Relaxed surfaces of TbRhO3 (P21/m)

Miller indices refer to the conventional cell with roughly a = 12.1 Å, b = 7.4 Å, c = 5.1 Å, beta = 99.8°. A slab's termination, or an adsorbate's site, needn't be the most stable one. Unless it was free, the lattice is the bulk crystal's, which may come from another functional.

A (10-1) slab (72 O, 24 Rh and 24 Tb atoms), relaxed in r2SCAN+rVV10 with the first 52 atoms held:
120
Lattice="7.425 0 0 0 12.2894 0 0 0 30.3424" pbc="T T F"
O 0.355 1.901 11.929
O 3.358 1.901 11.929
Rh 3.74 3.915 12.214
Rh 7.398 3.915 12.214
O 4.147 5.928 12.517
O 6.991 5.928 12.517
O 4.129 9 12.611
O 7.008 9 12.611
O 1.856 4.398 12.81
Tb 5.569 10.785 12.832
O 5.569 0.756 13.221
O 1.856 7.512 13.158
Tb 1.856 9.702 13.568
O 0.379 11.541 13.643
O 3.334 11.541 13.643
Rh 0 1.263 13.898
Rh 3.713 1.263 13.898
Rh 0 7.407 13.898
Rh 3.713 7.407 13.898
O 4.091 3.274 14.154
O 7.046 3.274 14.154
Tb 5.569 5.113 14.229
O 1.856 1.77 14.576
O 5.569 7.303 14.639
Tb 1.856 4.03 14.964
O 5.569 10.417 14.987
O 0.417 5.815 15.185
O 3.296 5.815 15.185
O 0.434 8.887 15.28
O 3.278 8.887 15.28
Rh 0.027 10.9 15.583
Rh 3.685 10.9 15.583
O 4.067 0.624 15.868
O 7.07 0.624 15.868
Tb 5.569 2.468 15.96
Tb 1.856 7.426 16.333
O 1.856 11.383 16.269
O 5.569 4.694 16.449
Tb 5.569 8.651 16.385
Tb 1.856 1.321 16.758
O 0.355 3.164 16.85
O 3.358 3.164 16.85
Rh 3.74 5.178 17.135
Rh 7.398 5.178 17.135
O 4.147 7.19 17.438
O 6.991 7.19 17.438
O 4.129 10.263 17.533
O 7.008 10.263 17.533
O 1.856 5.661 17.731
Tb 5.569 12.048 17.753
O 5.569 2.018 18.142
O 1.856 8.775 18.079
O 3.926 7.946 7.738
O 7.212 7.946 7.738
Tb 5.569 9.478 8.015
O 1.856 6.414 8.172
O 5.569 11.856 8.364
Tb 1.856 8.681 8.475
O 0.288 10.363 8.771
O 3.424 10.363 8.771
Rh 0.054 6.388 8.915
Rh 3.659 6.388 8.915
Rh 3.792 0.047 9.091
Rh 7.345 0.047 9.091
O 4.102 2.082 9.322
O 7.036 2.082 9.322
Tb 5.569 3.866 9.42
O 5.569 6.123 9.59
O 1.856 0.568 9.682
Tb 1.856 2.758 10.074
O 5.569 9.173 10.118
O 0.401 4.585 10.215
O 3.311 4.585 10.215
O 0.435 7.676 10.396
O 3.277 7.676 10.396
Rh 0.024 9.656 10.67
Rh 3.688 9.656 10.67
Tb 5.569 1.246 11.022
O 4.044 11.658 10.964
O 7.093 11.658 10.964
O 1.856 10.137 11.341
Tb 1.856 6.151 11.367
O 5.569 3.465 11.546
Tb 5.569 7.357 11.451
Tb 1.856 0.071 11.853
O 0.352 0.516 18.537
O 3.361 0.516 18.537
Tb 1.856 10.947 18.523
Rh 0.001 2.524 18.791
Rh 3.711 2.524 18.791
Rh 0.007 8.679 18.842
Rh 3.705 8.679 18.842
O 4.105 4.507 19.045
O 7.033 4.507 19.045
Tb 5.569 6.314 19.108
O 1.856 3.011 19.431
O 5.569 8.51 19.547
Tb 1.856 5.252 19.915
O 0.436 7.07 20.044
O 3.277 7.07 20.044
O 5.569 11.596 20.004
O 0.446 10.18 20.235
O 3.267 10.18 20.235
Rh 0.043 12.217 20.458
Rh 3.669 12.217 20.458
O 4.003 1.92 20.752
O 7.134 1.92 20.752
Tb 5.569 3.659 20.891
O 1.856 0.329 21.201
O 5.569 5.908 21.308
Tb 1.856 8.686 21.397
Tb 5.569 9.575 21.395
Tb 1.856 2.6 21.553
O 0.353 4.385 21.647
O 3.36 4.385 21.647
Rh 0.034 6.421 21.892
Rh 3.679 6.421 21.892
O 3.948 8.411 22.259
O 7.189 8.411 22.259
O 1.856 6.756 22.564

A (121) slab (96 O, 32 Rh and 32 Tb atoms), relaxed in r2SCAN+rVV10:
160
Lattice="12.5852 0 0 5.7384 12.6207 0 0 0 26.5227" pbc="T T F"
O 17.675 12.261 7.649
O 9.464 8.696 7.769
O 14.29 9.908 7.844
O 2.411 0.436 7.872
O 6.342 7.492 8.109
O 12.851 2.698 8.223
O 9.059 0.185 8.34
O 3.31 3.399 8.367
O 13.802 5.749 8.381
O 3.932 6.463 8.542
Tb 16.169 10.935 8.55
Rh 6.803 11.765 8.498
Rh 13.265 11.442 8.599
O 9.798 3.195 8.716
Tb 14.427 7.81 8.778
Tb 11.318 1.401 8.876
O 11.519 10.308 8.945
Tb 10.079 12.027 8.859
Rh 8.248 1.892 9.017
Rh 4.804 8.257 9.01
Rh 10.902 8.345 8.963
O 6.473 0.658 9.139
Rh 2.002 2.01 9.074
O 10.628 6.189 9.233
Tb 7.867 8.723 9.165
Tb 12.314 4.568 9.26
O 5.731 10.09 9.322
Tb 5.194 2.615 9.387
Rh 9.042 4.915 9.441
O 7.274 3.717 9.516
Rh 2.789 5.024 9.478
Tb 6.082 5.752 9.496
O 8.403 10.9 9.547
O 0.71 0.481 9.922
O 3.659 1.222 10.013
O 12.679 8.129 10.104
O 15.744 9.108 10.068
O 8.113 6.694 10.185
O 14.171 3.564 10.415
O 4.483 4.452 10.436
O 13.588 11.281 10.519
O 16.505 12.064 10.515
O 5.315 7.449 10.742
O 9.992 8.853 10.692
O 14.889 6.544 10.871
O 8.599 1.651 10.95
O 11.605 2.436 10.986
O 10.685 11.858 11.168
O 9.491 4.631 11.34
Tb 11.991 9.868 11.322
O 12.374 5.472 11.389
Rh 9.075 10.563 11.442
Rh 15.31 10.626 11.36
Tb 6.065 11.152 11.386
Tb 10.314 6.751 11.529
O 5.757 2.272 11.607
O 7.427 9.326 11.654
Tb 7.02 0.296 11.843
Rh 10.379 0.995 11.795
Rh 6.992 7.321 11.82
Tb 1.176 1.687 11.896
Rh 13.258 7.313 11.856
Rh 4.117 0.964 11.959
O 6.549 5.267 12.034
Tb 3.654 7.839 12.147
Tb 7.887 3.423 12.237
O 8.245 12.301 12.226
Rh 4.885 4.018 12.347
Rh 11.198 3.981 12.272
Tb 14.572 4.711 12.344
O 14.167 9.136 12.302
O 16.996 9.971 12.26
O 12.109 0.34 12.621
O 3.298 2.723 12.667
O 14.894 12.144 12.717
O 8.631 7.181 12.942
O 11.622 8.114 12.868
O 9.999 2.53 13.141
O 3.99 5.734 13.058
O 12.895 3.401 13.16
O 9.531 10.215 13.363
O 12.427 11.087 13.381
O 5.851 7.882 13.464
O 13.795 6.435 13.58
O 10.804 5.503 13.654
O 7.532 1.473 13.806
O 4.579 0.655 13.902
O 6.543 10.893 13.856
O 8.259 4.481 14.221
Tb 7.854 8.905 14.179
Rh 4.956 9.598 14.176
O 1.596 1.316 14.296
O 5.43 3.645 14.263
Rh 11.228 9.635 14.251
Tb 14.539 10.194 14.286
Tb 6.187 5.778 14.376
O 15.877 8.35 14.489
Rh 12.571 0.032 14.564
Tb 8.664 11.93 14.627
Rh 6.308 0 14.727
Tb 9.667 0.7 14.679
Rh 9.168 6.304 14.667
Rh 15.433 6.296 14.702
O 2.414 4.291 14.869
O 16.669 11.345 14.916
Tb 12.112 6.866 14.993
Tb 3.776 2.465 15.137
Rh 13.351 3.054 15.081
O 10.052 8.145 15.134
Rh 7.116 2.991 15.163
Tb 10.434 3.749 15.201
O 12.935 8.986 15.183
O 11.741 1.759 15.355
O 10.821 11.181 15.537
O 13.827 11.965 15.573
O 7.537 7.073 15.652
O 12.434 4.764 15.83
O 4.526 6.167 15.78
O 5.921 1.553 16.008
O 8.838 2.335 16.004
O 5.358 9.164 16.087
O 8.255 10.053 16.107
O 14.312 6.922 16.338
O 9.747 5.488 16.419
O 6.682 4.508 16.455
O 6.182 12.395 16.509
O 3.392 0.515 16.6
O 1.437 2.716 16.975
Tb 3.758 7.864 17.027
Rh 7.052 8.592 17.045
O 15.152 9.899 17.007
Rh 13.384 8.701 17.081
Tb 17.232 11.002 17.136
O 4.11 3.526 17.2
O 11.798 7.427 17.29
Tb 10.112 9.049 17.263
O 10.214 0.338 17.384
Tb 14.559 4.894 17.358
Rh 7.839 11.606 17.448
Rh 5.037 5.36 17.513
Rh 14.178 11.725 17.506
O 10.907 3.309 17.578
Rh 11.524 5.272 17.559
Tb 11.108 12.215 17.647
Tb 12.346 1.59 17.664
Tb 7.999 5.806 17.745
O 12.628 10.421 17.807
Rh 9.161 2.175 17.924
Rh 3.038 1.851 18.025
Tb 6.257 2.682 17.973
O 5.908 7.153 17.981
O 8.624 7.867 18.142
O 7.629 0.811 18.183
O 6.53 10.218 18.156
O 9.575 10.918 18.3
O 3.499 6.124 18.414
O 1.691 0.56 18.651
O 8.136 3.709 18.678
O 12.962 4.921 18.754
O 4.751 1.356 18.874

A (121) slab (96 O, 32 Rh and 32 Tb atoms), relaxed in r2SCAN+rVV10:
160
Lattice="12.5852 0 0 5.7384 12.6207 0 0 0 27.2685" pbc="T T F"
O 16.447 8.897 7.78
O 17.709 12.281 8.029
O 14.071 10.024 8.138
O 2.406 0.444 8.258
O 6.463 7.542 8.531
O 12.853 2.656 8.617
O 8.979 0.202 8.667
O 13.872 5.756 8.706
Tb 16.128 10.851 8.691
O 3.315 3.39 8.763
Tb 14.629 7.857 8.805
O 4.003 6.423 8.938
Rh 6.816 11.76 8.87
Rh 13.165 11.476 8.969
O 9.8 3.17 9.088
Tb 11.279 1.357 9.288
O 11.449 10.252 9.284
Tb 10.144 12.082 9.267
Rh 8.236 1.892 9.413
Rh 2 2.013 9.446
Rh 11.025 8.208 9.423
Rh 4.808 8.307 9.373
O 6.439 0.72 9.59
Tb 12.371 4.573 9.598
O 10.679 6.147 9.555
O 5.754 10.114 9.745
Tb 5.218 2.663 9.826
Rh 2.808 5.033 9.85
Tb 6.096 5.783 9.813
O 8.459 10.835 9.796
O 7.303 3.739 9.934
Rh 9.072 4.876 9.855
Tb 7.702 8.731 9.869
O 0.737 0.476 10.295
O 12.837 8.164 10.316
O 15.717 9.141 10.339
O 3.654 1.256 10.398
O 8.146 6.625 10.626
O 14.181 3.557 10.778
O 4.497 4.5 10.856
O 13.549 11.314 10.874
O 16.494 12.099 10.855
O 9.85 8.836 11.027
O 5.454 7.428 11.12
O 14.902 6.529 11.203
O 8.597 1.681 11.352
O 11.607 2.448 11.383
O 10.662 11.847 11.527
Tb 11.973 9.848 11.605
O 12.35 5.466 11.726
Rh 15.292 10.643 11.659
O 9.505 4.603 11.77
Rh 9.044 10.565 11.798
Tb 6.014 11.187 11.79
Tb 10.272 6.736 11.931
O 5.761 2.287 12.028
Rh 13.251 7.323 12.097
O 7.392 9.311 12.071
Tb 7.016 0.303 12.218
Rh 10.371 1.007 12.174
Rh 4.116 0.972 12.335
Tb 1.182 1.693 12.289
Rh 7.028 7.239 12.296
Tb 3.698 7.834 12.391
O 6.578 5.243 12.552
O 14.139 9.146 12.567
O 16.967 9.974 12.59
O 8.235 12.329 12.591
Tb 7.906 3.416 12.714
Rh 11.212 3.979 12.686
Tb 14.581 4.726 12.692
Rh 4.896 4.036 12.761
O 12.102 0.358 13
O 3.304 2.725 13.044
O 14.884 12.142 13.06
O 11.615 8.125 13.159
O 3.988 5.766 13.398
O 8.678 7.15 13.431
O 10.025 2.536 13.566
O 12.931 3.403 13.554
O 9.494 10.213 13.714
O 12.401 11.081 13.702
O 13.748 6.467 13.837
O 5.853 7.85 13.871
O 10.811 5.492 14.109
O 7.542 1.474 14.208
O 6.537 10.892 14.225
O 4.586 0.637 14.268
Rh 4.945 9.581 14.508
Tb 7.845 8.89 14.576
Rh 11.214 9.638 14.582
Tb 14.52 10.201 14.554
O 1.606 1.287 14.677
O 5.459 3.643 14.678
O 8.287 4.47 14.702
O 15.848 8.374 14.717
Rh 12.571 0.024 14.934
Tb 6.143 5.783 14.877
Rh 15.398 6.377 14.973
Tb 8.659 11.923 14.98
Tb 9.672 0.693 15.05
Rh 12.055 12.609 15.094
O 2.449 4.305 15.198
Rh 9.175 6.294 15.171
O 16.665 11.329 15.241
Tb 12.154 6.881 15.337
Tb 3.827 2.43 15.478
Rh 13.382 3.051 15.471
O 10.076 8.151 15.543
O 12.921 9.014 15.499
Rh 7.134 2.973 15.61
O 11.764 1.769 15.741
Tb 10.453 3.768 15.664
O 10.819 11.169 15.886
O 13.829 11.935 15.916
O 4.387 6.189 16.149
O 7.524 7.088 16.065
O 12.576 4.781 16.242
O 5.932 1.517 16.413
O 8.877 2.303 16.395
O 5.344 9.117 16.413
O 8.245 10.059 16.49
O 14.28 6.991 16.642
O 6.709 4.475 16.929
O 6.186 12.36 16.871
O 3.365 0.519 16.973
O 9.589 5.453 16.952
O 15.123 9.877 17.335
Tb 14.724 4.885 17.4
Rh 7.033 8.584 17.419
Rh 13.354 8.741 17.413
Tb 17.208 10.954 17.443
O 1.382 2.782 17.473
O 4.087 3.503 17.524
Tb 3.745 7.834 17.456
O 10.249 0.276 17.678
O 11.747 7.47 17.713
Tb 10.055 9.044 17.67
Rh 11.401 5.409 17.845
Rh 7.84 11.604 17.822
Rh 5.033 5.31 17.896
Rh 14.19 11.725 17.856
Tb 12.282 1.534 18.001
O 10.977 3.365 17.984
Tb 11.147 12.26 17.98
O 12.626 10.447 18.181
Rh 9.261 2.141 18.299
O 5.838 7.194 18.33
Rh 3.024 1.857 18.398
Tb 7.797 5.76 18.463
O 6.526 10.227 18.506
O 7.709 0.793 18.602
Tb 6.298 2.766 18.577
O 8.554 7.86 18.562
O 3.378 6.075 18.738
O 9.573 10.961 18.652
O 1.696 0.552 19.01
O 8.354 3.592 19.13
O 4.717 1.335 19.239
O 5.979 4.719 19.488

A (100) slab (24 O, 8 Rh and 8 Tb atoms), relaxed in r2SCAN+rVV10 with the first 16 atoms held:
40
Lattice="5.0808 0 0 0 7.425 0 0 0 26.5069" pbc="T T F"
Tb 1.72 1.856 11.213
O 3.323 5.569 11.488
Rh 4.109 3.74 11.786
Rh 4.109 7.398 11.786
O 4.806 1.856 12.105
Tb 1.277 5.569 12.445
O 2.378 0.417 12.887
O 2.378 3.296 12.887
O 4.902 4.147 13.66
O 4.902 6.991 13.66
Tb 3.89 1.856 14.163
O 2.218 5.569 14.464
Rh 1.527 0 14.75
Rh 1.527 3.713 14.75
O 0.836 1.856 15.035
Tb 4.245 5.569 15.337
O 1.785 3.878 7.807
O 1.785 7.259 7.807
Tb 2.77 1.856 8.223
O 4.573 5.569 8.413
Rh 0.14 3.745 8.83
Rh 0.14 7.393 8.83
O 0.818 1.856 9.155
Tb 2.538 5.569 9.194
O 3.336 0.369 9.925
O 3.336 3.343 9.925
O 0.702 4.033 10.7
O 0.702 7.105 10.7
O 3.219 0.4 15.791
O 3.219 3.312 15.791
O 0.602 4.122 16.546
O 0.602 7.015 16.546
Tb 1.51 1.856 17.312
O 3.262 5.569 17.332
Rh 3.846 0.072 17.647
Rh 3.846 3.641 17.647
O 4.503 1.856 18.045
Tb 1.319 5.569 18.162
O 2.213 0.18 18.695
O 2.213 3.533 18.695

A (121) slab (144 O, 48 Rh and 48 Tb atoms), relaxed in r2SCAN+rVV10 with the first 86 atoms held:
240
Lattice="12.5852 0 0 5.7384 12.6207 0 0 0 32.1773" pbc="T T F"
O 3.99 5.733 13.033
O 10.015 2.526 13.178
O 12.909 3.38 13.177
O 9.517 10.237 13.346
O 12.411 11.091 13.345
O 5.851 7.884 13.49
O 13.801 6.404 13.551
O 10.795 5.5 13.695
O 4.566 0.649 13.804
O 7.496 1.483 13.8
O 6.565 10.888 13.921
O 5.42 3.672 14.207
O 8.229 4.499 14.212
Tb 7.865 8.933 14.166
Rh 4.97 9.605 14.244
Rh 11.23 9.619 14.203
O 1.622 1.293 14.34
Tb 14.515 10.182 14.329
Tb 6.159 5.792 14.381
O 15.895 8.346 14.503
Tb 8.688 11.955 14.593
Rh 0 0 14.675
Rh 6.293 0 14.675
Rh 2.869 6.31 14.675
Rh 9.162 6.31 14.675
Tb 9.636 0.665 14.757
O 2.428 4.275 14.847
Tb 3.808 2.439 15.021
Tb 12.165 6.829 14.969
O 16.702 11.328 15.01
Rh 7.094 3.001 15.147
Rh 13.354 3.016 15.106
O 10.095 8.122 15.138
O 12.904 8.949 15.143
Tb 10.459 3.688 15.184
O 11.758 1.733 15.429
O 13.758 11.972 15.546
O 10.828 11.138 15.55
O 7.528 7.121 15.655
O 4.522 6.217 15.799
O 12.473 4.737 15.86
O 5.913 1.53 16.005
O 8.807 2.384 16.004
O 5.414 9.241 16.173
O 8.309 10.095 16.172
O 14.334 6.888 16.317
O 9.699 5.408 16.378
O 6.693 4.504 16.522
O 3.393 0.487 16.627
O 6.202 12.274 16.631
O 15.048 9.892 16.749
O 1.317 2.676 17.034
O 4.127 3.503 17.039
Tb 3.762 7.937 16.994
Rh 7.128 8.623 17.03
Rh 13.452 8.609 17.071
O 10.105 0.297 17.167
Tb 14.641 4.796 17.209
Tb 10.413 9.186 17.156
O 11.793 7.35 17.33
Tb 17.171 10.959 17.421
Rh 5.06 5.314 17.502
Rh 11.352 5.314 17.502
Rh 7.929 11.625 17.502
Rh 14.221 11.625 17.502
Tb 11.272 12.29 17.584
O 10.911 3.279 17.674
Tb 12.291 1.443 17.848
Tb 8.063 5.833 17.796
O 12.6 10.332 17.837
Rh 9.252 2.02 17.933
Rh 2.991 2.005 17.975
Tb 6.357 2.692 18.011
O 5.992 7.126 17.965
O 8.802 7.953 17.97
O 7.656 0.737 18.256
O 6.726 10.142 18.378
O 9.655 10.976 18.373
O 3.426 6.125 18.483
O 13.005 5.221 18.626
O 8.371 3.741 18.687
O 1.81 0.534 18.833
O 4.705 1.388 18.832
O 13.897 8.245 19
O 4.206 9.099 18.999
O 10.231 5.892 19.144
O 17.67 12.257 7.675
O 9.46 8.687 7.762
O 2.387 0.429 7.856
O 14.309 9.907 7.852
O 6.347 7.501 8.116
O 12.832 2.693 8.227
O 3.295 3.395 8.337
O 9.074 0.186 8.36
O 13.796 5.756 8.368
O 3.938 6.471 8.536
Rh 6.799 11.759 8.514
Tb 16.175 10.933 8.585
Rh 13.279 11.441 8.596
O 9.806 3.2 8.736
Tb 14.444 7.808 8.778
Tb 10.085 12.02 8.816
Tb 11.313 1.396 8.908
O 11.528 10.305 8.92
Rh 8.258 1.893 9.029
Rh 4.81 8.263 9.024
Rh 10.904 8.343 8.954
O 6.486 0.657 9.13
Rh 1.992 2.007 9.058
O 10.627 6.193 9.232
Tb 7.874 8.724 9.169
Tb 5.2 2.621 9.337
Tb 12.314 4.571 9.252
O 5.736 10.093 9.365
O 7.281 3.721 9.516
Rh 9.046 4.917 9.454
Rh 2.786 5.023 9.456
Tb 6.091 5.761 9.501
O 8.419 10.899 9.521
O 0.704 0.473 9.942
O 3.667 1.226 9.946
O 12.685 8.131 10.088
O 15.753 9.107 10.091
O 8.119 6.701 10.201
O 14.167 3.561 10.397
O 4.485 4.448 10.392
O 13.602 11.279 10.518
O 16.515 12.062 10.558
O 9.989 8.855 10.68
O 5.319 7.451 10.758
O 14.894 6.539 10.859
O 8.618 1.653 10.967
O 11.612 2.428 11.02
O 10.677 11.857 11.118
Tb 11.997 9.868 11.3
O 9.497 4.627 11.357
O 12.364 5.465 11.386
Rh 9.067 10.567 11.42
Rh 15.31 10.625 11.391
Tb 6.045 11.153 11.437
Tb 10.311 6.752 11.522
O 5.749 2.274 11.558
O 7.423 9.334 11.687
Tb 7.022 0.298 11.821
Rh 10.387 0.988 11.843
Rh 6.992 7.325 11.836
Rh 13.26 7.307 11.838
Rh 4.108 0.966 11.884
Tb 1.159 1.672 11.916
O 6.546 5.271 12.021
Tb 7.883 3.426 12.238
Tb 3.649 7.846 12.155
O 8.234 12.303 12.195
Rh 4.883 4.026 12.3
Rh 11.204 3.976 12.293
Tb 14.572 4.699 12.324
O 14.162 9.127 12.308
O 16.985 9.973 12.33
O 3.293 2.721 12.614
O 12.109 0.333 12.715
O 14.892 12.145 12.738
O 11.618 8.106 12.839
O 8.64 7.2 12.958
O 5.581 4.425 19.219
O 2.603 3.519 19.338
O 17.653 12.1 19.439
O 14.698 11.291 19.462
O 10.929 8.904 19.564
O 9.821 1.652 19.847
O 12.644 2.498 19.869
Tb 12.235 6.926 19.854
Rh 9.338 7.599 19.877
Rh 15.603 7.649 19.884
Tb 6.339 8.199 19.939
Tb 10.572 3.779 20.022
O 11.726 11.942 19.982
O 7.676 6.354 20.156
Rh 7.229 4.3 20.341
Rh 13.547 4.318 20.339
Tb 13.062 9.953 20.261
Rh 16.419 10.637 20.334
Rh 10.113 10.658 20.293
Tb 7.2 11.327 20.356
O 6.798 2.291 20.49
O 8.472 9.351 20.619
Tb 8.176 0.472 20.74
Tb 3.911 4.873 20.656
Rh 11.496 1 20.787
Rh 5.154 1.058 20.757
O 14.442 6.16 20.791
O 4.724 6.997 20.821
Tb 2.225 1.757 20.878
O 9.283 12.388 21.059
O 15.194 9.197 21.157
O 5.603 9.972 21.21
O 11.912 5.086 21.318
O 8.902 4.174 21.419
O 4.233 2.77 21.497
O 16.03 12.183 21.619
O 0.62 0.346 21.659
O 9.736 7.177 21.785
O 12.64 8.064 21.78
O 6.103 4.924 21.976
O 11.054 2.518 22.086
O 14.121 3.494 22.089
O 10.555 10.399 22.232
O 13.517 11.152 22.235
O 5.802 0.725 22.657
Tb 8.13 5.864 22.677
Rh 11.436 6.602 22.721
Rh 5.175 6.708 22.723
O 6.94 7.904 22.661
O 8.486 1.532 22.812
Tb 9.021 9.004 22.84
O 3.594 5.432 22.945
Tb 14.493 7.054 22.925
Tb 6.348 2.901 23.009
O 7.735 10.968 23.047
Rh 12.229 9.618 23.12
Rh 5.963 9.732 23.148
Rh 3.317 3.282 23.223
Rh 9.411 3.362 23.153
O 2.694 1.319 23.257
Tb 15.493 10.229 23.27
Tb 12.363 3.816 23.399
O 4.416 8.425 23.442
Tb 9.875 12.226 23.361
Rh 0.943 0.184 23.581
Tb 10.632 0.692 23.592
O 10.284 5.154 23.641
Rh 13.161 12.487 23.664
O 13.01 5.869 23.809
O 10.927 8.23 23.84
O 17.733 11.438 23.817
O 13.975 8.931 23.95
O 7.874 4.123 24.061
O 12.498 1.718 24.325
O 11.834 11.195 24.321
O 4.761 2.938 24.415
O 14.875 11.988 24.502

A (121) slab (144 O, 48 Rh and 48 Tb atoms), relaxed in r2SCAN+rVV10 with the first 86 atoms held:
240
Lattice="12.5852 0 0 5.7384 12.6207 0 0 0 32.923" pbc="T T F"
O 3.99 5.733 13.406
O 12.909 3.38 13.55
O 10.015 2.526 13.551
O 9.517 10.237 13.719
O 12.411 11.091 13.717
O 13.801 6.404 13.924
O 5.851 7.884 13.863
O 10.795 5.5 14.067
O 4.566 0.649 14.177
O 7.496 1.483 14.172
O 6.565 10.888 14.294
Tb 7.865 8.933 14.539
O 5.42 3.672 14.58
O 8.229 4.499 14.585
Rh 4.97 9.605 14.617
Rh 11.23 9.619 14.575
O 1.622 1.293 14.713
Tb 14.515 10.182 14.702
Tb 6.159 5.792 14.754
O 15.895 8.346 14.876
Rh 0 0 15.048
Rh 6.293 0 15.048
Rh 2.869 6.31 15.048
Rh 9.162 6.31 15.048
Tb 8.688 11.955 14.966
Tb 9.636 0.665 15.13
O 2.428 4.275 15.22
Tb 12.165 6.829 15.341
Tb 3.808 2.439 15.394
O 16.702 11.328 15.383
Rh 7.094 3.001 15.52
Rh 13.354 3.016 15.479
O 10.095 8.122 15.511
O 12.904 8.949 15.516
Tb 10.459 3.688 15.557
O 11.758 1.733 15.801
O 10.828 11.138 15.923
O 13.758 11.972 15.919
O 7.528 7.121 16.028
O 12.473 4.737 16.233
O 4.522 6.217 16.172
O 5.913 1.53 16.378
O 8.807 2.384 16.377
O 5.414 9.241 16.546
O 8.309 10.095 16.545
O 14.334 6.888 16.69
O 9.699 5.408 16.751
O 6.693 4.504 16.895
O 3.393 0.487 17
O 6.202 12.274 17.004
O 15.048 9.892 17.122
O 1.317 2.676 17.407
O 4.127 3.503 17.412
Tb 3.762 7.937 17.367
Rh 7.128 8.623 17.403
Rh 13.452 8.609 17.444
O 10.105 0.297 17.54
Tb 10.413 9.186 17.529
Tb 14.641 4.796 17.582
O 11.793 7.35 17.703
Tb 17.171 10.959 17.793
Rh 5.06 5.314 17.875
Rh 11.352 5.314 17.875
Rh 7.929 11.625 17.875
Rh 14.221 11.625 17.875
O 10.911 3.279 18.047
Tb 11.272 12.29 17.957
Tb 12.291 1.443 18.221
Tb 8.063 5.833 18.169
O 12.6 10.332 18.21
Rh 2.991 2.005 18.348
Rh 9.252 2.02 18.306
O 5.992 7.126 18.338
O 8.802 7.953 18.343
Tb 6.357 2.692 18.384
O 7.656 0.737 18.629
O 9.655 10.976 18.746
O 6.726 10.142 18.751
O 3.426 6.125 18.856
O 13.005 5.221 18.999
O 8.371 3.741 19.06
O 1.81 0.534 19.206
O 4.705 1.388 19.204
O 13.897 8.245 19.373
O 4.206 9.099 19.372
O 10.231 5.892 19.517
O 16.45 8.9 7.814
O 17.702 12.268 8.055
O 2.381 0.434 8.243
O 14.085 10.002 8.178
O 12.833 2.646 8.618
O 6.456 7.546 8.556
O 8.998 0.192 8.685
O 3.277 3.39 8.726
O 13.849 5.768 8.716
Tb 16.132 10.843 8.745
O 3.999 6.419 8.943
Tb 14.627 7.85 8.86
Rh 6.811 11.749 8.884
Rh 13.181 11.465 8.986
O 9.803 3.174 9.087
Tb 10.159 12.066 9.242
Tb 11.272 1.347 9.309
O 11.471 10.243 9.286
Rh 8.245 1.89 9.403
Rh 1.986 2.004 9.43
Rh 11.036 8.211 9.416
Rh 4.803 8.3 9.399
O 6.451 0.713 9.566
Tb 12.369 4.564 9.603
O 10.687 6.147 9.556
Tb 5.212 2.658 9.743
Rh 9.07 4.888 9.833
Rh 2.795 5.027 9.84
O 5.757 10.107 9.782
O 8.473 10.843 9.792
O 7.308 3.734 9.929
Tb 6.098 5.785 9.852
Tb 7.72 8.747 9.858
O 0.729 0.462 10.313
O 3.661 1.255 10.331
O 12.847 8.146 10.389
O 15.729 9.126 10.398
O 8.161 6.652 10.614
O 14.174 3.544 10.77
O 4.485 4.468 10.787
O 13.568 11.289 10.896
O 16.504 12.071 10.903
O 9.874 8.852 11.033
O 5.404 7.425 11.143
O 14.928 6.513 11.235
O 8.616 1.649 11.34
O 11.61 2.42 11.392
O 10.668 11.849 11.5
Tb 11.987 9.839 11.629
O 9.51 4.615 11.742
O 12.373 5.458 11.738
Rh 15.3 10.626 11.726
Rh 9.053 10.574 11.792
Tb 5.992 11.182 11.841
O 5.751 2.282 11.948
Tb 10.304 6.743 11.897
O 7.395 9.331 12.075
Tb 7.02 0.293 12.203
Rh 10.378 0.982 12.21
Rh 13.289 7.307 12.162
Rh 4.107 0.977 12.266
Tb 1.158 1.676 12.303
Rh 7.019 7.272 12.264
O 6.56 5.254 12.427
Tb 3.69 7.835 12.477
Tb 7.89 3.415 12.617
O 8.227 12.332 12.576
Rh 4.884 4.031 12.685
Rh 11.208 3.971 12.664
Tb 14.574 4.702 12.702
O 14.172 9.126 12.658
O 16.964 9.972 12.697
O 3.294 2.723 12.991
O 12.099 0.346 13.094
O 14.891 12.136 13.104
O 11.63 8.116 13.172
O 8.685 7.222 13.353
O 5.536 4.403 19.57
O 2.591 3.508 19.751
O 14.708 11.279 19.829
O 17.654 12.11 19.819
O 10.927 8.902 19.932
O 9.843 1.653 20.226
Tb 12.232 6.923 20.221
Rh 9.337 7.594 20.238
O 12.634 2.499 20.265
Rh 15.599 7.654 20.259
Tb 6.332 8.21 20.306
O 11.732 11.913 20.347
Tb 10.531 3.79 20.446
O 7.661 6.371 20.496
Tb 13.064 9.949 20.62
Rh 7.202 4.353 20.659
Rh 10.115 10.648 20.657
Rh 16.428 10.643 20.713
Tb 7.201 11.331 20.72
O 6.826 2.294 20.848
Rh 13.518 4.318 20.761
Tb 3.918 4.882 21.026
O 8.471 9.343 20.975
Tb 8.23 0.443 21.082
Rh 5.168 1.051 21.132
Rh 11.507 0.999 21.197
O 14.433 6.167 21.185
O 4.712 7.009 21.181
Tb 2.234 1.786 21.294
O 9.291 12.397 21.423
O 15.197 9.205 21.531
O 5.606 9.976 21.583
O 11.878 5.111 21.688
O 8.817 4.2 21.78
O 4.348 2.773 21.89
O 0.653 0.336 22.027
O 16.041 12.175 22.02
O 9.736 7.157 22.136
O 12.632 8.081 22.154
O 6.06 4.973 22.309
O 11.077 2.499 22.525
O 13.96 3.479 22.534
O 10.56 10.369 22.592
O 13.492 11.163 22.61
O 6.914 7.891 22.994
O 5.748 0.782 23.131
O 8.465 1.518 23.141
Tb 6.501 2.878 23.065
Tb 8.123 5.84 23.072
Rh 11.427 6.598 23.083
Rh 5.151 6.737 23.09
Tb 9.009 8.967 23.18
Tb 14.437 7.061 23.32
O 3.534 5.478 23.367
O 7.771 10.912 23.357
Rh 9.418 3.325 23.524
Rh 3.185 3.414 23.507
Rh 12.236 9.621 23.493
Rh 5.977 9.734 23.52
O 2.751 1.382 23.637
Tb 15.535 10.278 23.614
Tb 9.8 12.179 23.681
O 4.418 8.451 23.836
Rh 1.04 0.16 23.937
O 10.222 5.205 23.98
Rh 13.148 12.496 24.039
Tb 12.18 3.775 24.063
Tb 10.675 0.782 24.178
O 12.958 5.857 24.207
O 10.944 8.235 24.197
O 5.223 11.433 24.238
O 13.974 8.979 24.305
O 7.765 4.079 24.367
O 12.721 1.623 24.745
O 11.84 11.19 24.68
O 14.843 11.978 24.868
O 10.357 2.724 25.109
